Relaxed structures: NiZn2O4

Biaxial strain was applied to NiZn2O4 in the (010) plane. Positive strain is tensile. Indices refer to the conventional cell of the ordered crystal (Imma). On the cubic axes of the simpler crystal in which Ni and Zn aren't told apart, (010) is of the type {110}. The atoms and the rest of the lattice relaxed, so that the only stress is the imposed one.

NiZn2O4 (Imma), relaxed in r2SCAN (VASP):
{"group": "Imma", "cell": {"a": 5.76, "b": 5.796, "c": 8.518}, "sites": [["Ni", "4a", 0, 0, 0], ["O", "8h", 0, 0.0135, 0.2194], ["O", "8i", 0.2191, 0.25, 0.9981], ["Zn", "4c", 0.25, 0.25, 0.25], ["Zn", "4e", 0, 0.25, 0.6441]]}

NiZn2O4 (Imma), relaxed in PBEsol (Quantum ESPRESSO):
{"group": "Imma", "cell": {"a": 5.728, "b": 5.802, "c": 8.501}, "sites": [["Ni", "4a", 0, 0, 0], ["O", "8h", 0, 0.0136, 0.2193], ["O", "8i", 0.2196, 0.25, 0.9985], ["Zn", "4c", 0.25, 0.25, 0.25], ["Zn", "4e", 0, 0.25, 0.6439]]}

NiZn2O4 (Imma), -0.75% biaxial strain in the (010) plane, relaxed in r2SCAN (VASP):
{"group": "Imma", "cell": {"a": 5.717, "b": 5.832, "c": 8.454}, "sites": [["Ni", "4a", 0, 0, 0], ["O", "8h", 0, 0.0135, 0.2202], ["O", "8i", 0.2191, 0.25, 0.9979], ["Zn", "4c", 0.25, 0.25, 0.25], ["Zn", "4e", 0, 0.25, 0.6444]]}

NiZn2O4 (Imma), -0.75% biaxial strain in the (010) plane, relaxed in PBEsol (Quantum ESPRESSO):
{"group": "Imma", "cell": {"a": 5.686, "b": 5.84, "c": 8.437}, "sites": [["Ni", "4a", 0, 0, 0], ["O", "8h", 0, 0.0137, 0.2202], ["O", "8i", 0.2194, 0.25, 0.9982], ["Zn", "4c", 0.25, 0.25, 0.25], ["Zn", "4e", 0, 0.25, 0.6445]]}

NiZn2O4 (Imma), -1.5% biaxial strain in the (010) plane, relaxed in r2SCAN (VASP):
{"group": "Imma", "cell": {"a": 5.673, "b": 5.869, "c": 8.39}, "sites": [["Ni", "4a", 0, 0, 0], ["O", "8h", 0, 0.0136, 0.2212], ["O", "8i", 0.219, 0.25, 0.9977], ["Zn", "4c", 0.25, 0.25, 0.25], ["Zn", "4e", 0, 0.25, 0.6448]]}

NiZn2O4 (Imma), -1.5% biaxial strain in the (010) plane, relaxed in PBEsol (Quantum ESPRESSO):
{"group": "Imma", "cell": {"a": 5.643, "b": 5.882, "c": 8.373}, "sites": [["Ni", "4a", 0, 0, 0], ["O", "8h", 0, 0.0138, 0.2211], ["O", "8i", 0.2193, 0.25, 0.9979], ["Zn", "4c", 0.25, 0.25, 0.25], ["Zn", "4e", 0, 0.25, 0.6453]]}

NiZn2O4 (Imma), -2.25% biaxial strain in the (010) plane, relaxed in r2SCAN (VASP):
{"group": "Imma", "cell": {"a": 5.63, "b": 5.909, "c": 8.326}, "sites": [["Ni", "4a", 0, 0, 0], ["O", "8h", 0, 0.0136, 0.2222], ["O", "8i", 0.2189, 0.25, 0.9975], ["Zn", "4c", 0.25, 0.25, 0.25], ["Zn", "4e", 0, 0.25, 0.6455]]}

NiZn2O4 (Imma), -2.25% biaxial strain in the (010) plane, relaxed in PBEsol (Quantum ESPRESSO):
{"group": "Imma", "cell": {"a": 5.6, "b": 5.925, "c": 8.309}, "sites": [["Ni", "4a", 0, 0, 0], ["O", "8h", 0, 0.014, 0.222], ["O", "8i", 0.2191, 0.25, 0.9975], ["Zn", "4c", 0.25, 0.25, 0.25], ["Zn", "4e", 0, 0.25, 0.6463]]}

NiZn2O4 (Imma), -2.25% biaxial strain in the (010) plane, other dimensions held, relaxed in r2SCAN (VASP):
{"group": "Imma", "cell": {"a": 5.63, "b": 5.796, "c": 8.326}, "sites": [["Ni", "4a", 0, 0, 0], ["O", "8h", 0, 0.0122, 0.2217], ["O", "8i", 0.2201, 0.25, 0.9985], ["Zn", "4c", 0.25, 0.25, 0.25], ["Zn", "4e", 0, 0.25, 0.6421]]}

NiZn2O4 (Imma), -2.25% biaxial strain in the (010) plane, other dimensions held, relaxed in PBEsol (Quantum ESPRESSO):
{"group": "Imma", "cell": {"a": 5.6, "b": 5.802, "c": 8.309}, "sites": [["Ni", "4a", 0, 0, 0], ["O", "8h", 0, 0.0126, 0.2214], ["O", "8i", 0.2207, 0.25, 0.9985], ["Zn", "4c", 0.25, 0.25, 0.25], ["Zn", "4e", 0, 0.25, 0.6432]]}
